Relaxed structures from a DFT study of gaseous WO2Et2; name: diethyldioxotungsten

They can include metastable forms and fragments. An ion may have rearranged or come apart. Learned potentials proposed many of the starting structures.

The neutral form of W(O)2Et2 (4 C, 10 H, 2 O and 1 W atoms, singlet), relaxed in ωB97X-D3(BJ):
17
pbc="F F F"
W 1.067 0.931 0.155
O 2.438 0.693 1.132
O 1.135 2.438 -0.632
C -0.354 -0.426 -2.067
C 0.987 -0.565 -1.329
H -1.217 -0.456 -1.377
H -0.505 -1.244 -2.79
H -0.409 0.523 -2.622
H 1.079 -1.544 -0.825
H 1.84 -0.485 -2.023
C -0.811 -0.586 1.882
C -0.633 0.863 1.401
H -0.904 -1.297 1.043
H 0.04 -0.912 2.5
H -1.724 -0.7 2.49
H -0.525 1.558 2.249
H -1.503 1.21 0.814

The cation of W(O)2Et2 (4 C, 10 H, 2 O and 1 W atoms, charge +1, doublet), relaxed in ωB97X-D3(BJ):
17
pbc="F F F"
W -0.029 -0.282 -0.812
O -1.474 -0.986 -1.32
O 1.258 -1.252 -1.303
C -0.217 -2.275 1.507
C -0.09 -0.807 1.495
H -1.156 -2.638 1.061
H 0.658 -2.794 1.087
H -0.259 -2.566 2.587
H 0.886 -0.359 1.751
H -0.981 -0.198 1.73
C 0.219 2.219 -0.545
C 0.153 1.488 -1.885
H 1.183 2.712 -0.36
H -0.61 2.923 -0.388
H 0.119 1.536 0.369
H -0.73 1.729 -2.491
H 1.071 1.55 -2.482

The anion of W(O)2Et2 (4 C, 10 H, 2 O and 1 W atoms, charge -1, doublet), relaxed in ωB97X-D3(BJ):
17
pbc="F F F"
W -0.461 0.71 0.669
O -1.317 2.08 -0.001
O -0.327 0.455 2.394
C 2.521 1.566 0.029
C 1.48 0.483 -0.286
H 2.155 2.564 -0.269
H 3.491 1.403 -0.484
H 2.725 1.614 1.112
H 1.307 0.433 -1.379
H 1.875 -0.513 -0.004
C -2.496 -1.605 -0.061
C -1.062 -1.127 -0.327
H -2.75 -2.544 -0.592
H -2.659 -1.782 1.016
H -3.23 -0.842 -0.372
H -0.91 -0.981 -1.415
H -0.342 -1.915 -0.032

The neutral form of W(O)Et2 (4 C, 10 H, 1 O and 1 W atoms, singlet), relaxed in ωB97X-D3(BJ):
16
pbc="F F F"
W -0.723 0.776 -0.239
O -1.484 2.271 -0.231
C -0.168 -1.517 1.761
C -1.176 -0.416 1.414
H 0.209 -2.033 0.859
H 0.707 -1.097 2.28
H -0.601 -2.296 2.411
H -1.516 0.15 2.295
H -2.098 -0.867 0.955
C 0.7 0.541 -2.106
C 1.297 1.016 -0.827
H 1.058 -0.412 -2.518
H -0.507 0.217 -1.999
H 0.618 1.295 -2.9
H 1.682 2.041 -0.823
H 2.002 0.332 -0.333

The cation of W(O)Et2 (4 C, 10 H, 1 O and 1 W atoms, charge +1, doublet), relaxed in ωB97X-D3(BJ):
16
pbc="F F F"
W -0.672 0.388 -0.176
O -2.078 1.192 -0.546
C -0.801 -1.611 1.238
C -0.704 -0.203 1.803
H -0.767 -1.644 0.069
H 0.04 -2.273 1.488
H -1.761 -2.109 1.426
H 0.228 0.011 2.349
H -1.578 0.122 2.382
C 1.166 0.41 -1.799
C 0.957 1.511 -0.772
H 2.108 -0.146 -1.702
H 0.387 -0.458 -1.714
H 1.003 0.724 -2.839
H 0.726 2.497 -1.194
H 1.749 1.588 -0.012

The anion of W(O)Et2 (4 C, 10 H, 1 O and 1 W atoms, charge -1, doublet), relaxed in ωB97X-D3(BJ):
16
pbc="F F F"
W -0.832 0.674 -0.684
O -1.864 2.036 -0.878
C -0.232 -1.558 1.345
C -0.971 -0.211 1.308
H -0.656 -2.265 0.611
H 0.836 -1.438 1.091
H -0.269 -2.053 2.337
H -0.552 0.458 2.086
H -2.035 -0.374 1.571
C 0.982 0.619 -1.836
C 1.249 1.138 -0.462
H 1.396 -0.363 -2.111
H -1.465 -0.739 -1.553
H 1.06 1.33 -2.672
H 1.481 2.21 -0.37
H 1.872 0.535 0.217

The neutral form of W(O)2Et (2 C, 5 H, 2 O and 1 W atoms, doublet), relaxed in ωB97X-D3(BJ):
10
pbc="F F F"
W -0.875 0.819 -0.814
O -0.192 1.878 -1.967
O -2.456 0.286 -1.182
C 0.465 -0.106 1.062
C 0.416 -0.766 -0.31
H -0.19 0.847 1.136
H 0.052 -0.712 1.867
H 1.444 0.283 1.337
H -0.037 -1.753 -0.304
H 1.373 -0.776 -0.825

The cation of W(O)2Et (2 C, 5 H, 2 O and 1 W atoms, charge +1, singlet), relaxed in ωB97X-D3(BJ):
10
pbc="F F F"
W -1.094 0.806 -0.529
O -0.556 1.807 -1.762
O -2.445 -0.019 -1.082
C 0.623 -0.057 1.002
C 0.355 -0.64 -0.408
H -0.254 0.507 1.467
H 0.746 -0.842 1.75
H 1.463 0.637 1.032
H -0.044 -1.652 -0.392
H 1.205 -0.547 -1.077

The anion of W(O)2Et (2 C, 5 H, 2 O and 1 W atoms, charge -1, singlet), relaxed in ωB97X-D3(BJ):
10
pbc="F F F"
W -0.71 0.764 -0.534
O 0.057 1.831 -1.677
O -2.335 0.203 -0.817
C 0.518 -0.272 0.932
C 0.531 -0.971 -0.362
H -0.925 1.805 0.836
H -0.011 -0.733 1.763
H 1.423 0.239 1.253
H 0.007 -1.921 -0.441
H 1.445 -0.945 -0.952
